Relaxed surfaces of SrVO3 (Pm-3m)

Miller indices refer to the conventional cell with roughly a = 3.8 Å. A slab's termination, or an adsorbate's site, needn't be the most stable one. Unless it was free, the lattice is the bulk crystal's, which may come from another functional.

A (100) slab with CO added as an adsorbate (1 C, 13 O, 4 Sr and 4 V atoms, net moment 0.6 μB), relaxed in RPBE with the first 10 atoms held:
22
Lattice="3.8939 3.8939 0 -3.8939 3.8939 0 0 0 21.2409" pbc="T T F"
O 0 0 6.438
O 0 3.894 6.438
Sr -1.947 1.947 6.61
Sr 1.947 1.947 6.61
V 0 0 8.397
O 0 1.947 8.397
O -1.947 3.894 8.397
V 0 3.894 8.397
O 1.947 3.894 8.397
O 0 5.841 8.397
O 0 0 10.343
O 0.001 3.893 10.362
Sr -1.948 1.948 10.52
Sr -1.947 5.839 10.521
V -0.001 3.894 12.185
O 0.002 1.995 12.324
O -1.895 3.893 12.324
O 1.9 3.893 12.324
O 0.001 5.79 12.324
V 3.891 3.895 12.358
C -3.885 3.888 14.457
O -3.873 3.879 15.603

A (100) slab (12 O, 4 Sr and 4 V atoms, net moment 0.3 μB), relaxed in RPBE with the first 10 atoms held:
20
Lattice="3.8939 3.8939 0 -3.8939 3.8939 0 0 0 21.2409" pbc="T T F"
O 0 0 6.438
O 0 3.894 6.438
Sr -1.947 1.947 6.61
Sr 1.947 1.947 6.61
V 0 0 8.397
O 0 1.947 8.397
O -1.947 3.894 8.397
V 0 3.894 8.397
O 1.947 3.894 8.397
O 0 5.841 8.397
O 0 0 10.39
O 0 3.894 10.39
Sr -1.949 1.948 10.523
Sr 1.945 1.947 10.523
V -0.003 3.896 12.234
V 3.889 3.897 12.234
O 0 1.946 12.339
O -1.944 3.894 12.34
O 1.949 3.894 12.339
O 0 5.839 12.34
